Relaxed crystal structures

Bi2Cd3O6 (P-1), relaxed in r2SCAN:
{"group": "P-1", "cell": {"a": 5.916, "b": 5.92, "c": 5.953, "alpha": 101.95, "beta": 72.41, "gamma": 114.76}, "sites": [["Cd", "1a", 0, 0, 0], ["Cd", "2i", 0.3319, 0.682, 0.0219], ["Bi", "2i", 0.1864, 0.325, 0.4724], ["O", "2i", 0.2797, 0.0449, 0.1747], ["O", "2i", 0.9839, 0.38, 0.2306], ["O", "2i", 0.5194, 0.5866, 0.2772]]}

CdAu2O2 (C2/c), relaxed in r2SCAN:
{"group": "C2/c", "cell": {"a": 8.45, "b": 9.493, "c": 6.276, "beta": 135.96}, "sites": [["Cd", "4e", 0, 0.3298, 0.25], ["Au", "4a", 0, 0, 0], ["Au", "4c", 0.25, 0.25, 0], ["O", "8f", 0.2105, 0.1664, 0.2618]]}

Hg3Cd2O4 (C2/m), relaxed in r2SCAN:
{"group": "C2/m", "cell": {"a": 5.993, "b": 3.479, "c": 14.425, "beta": 88.72}, "sites": [["Hg", "2a", 0, 0, 0], ["Hg", "4i", 0.9113, 0, 0.419], ["Cd", "4i", 0.4078, 0, 0.213], ["O", "4i", 0.0778, 0, 0.1328], ["O", "4i", 0.7424, 0, 0.2964]]}
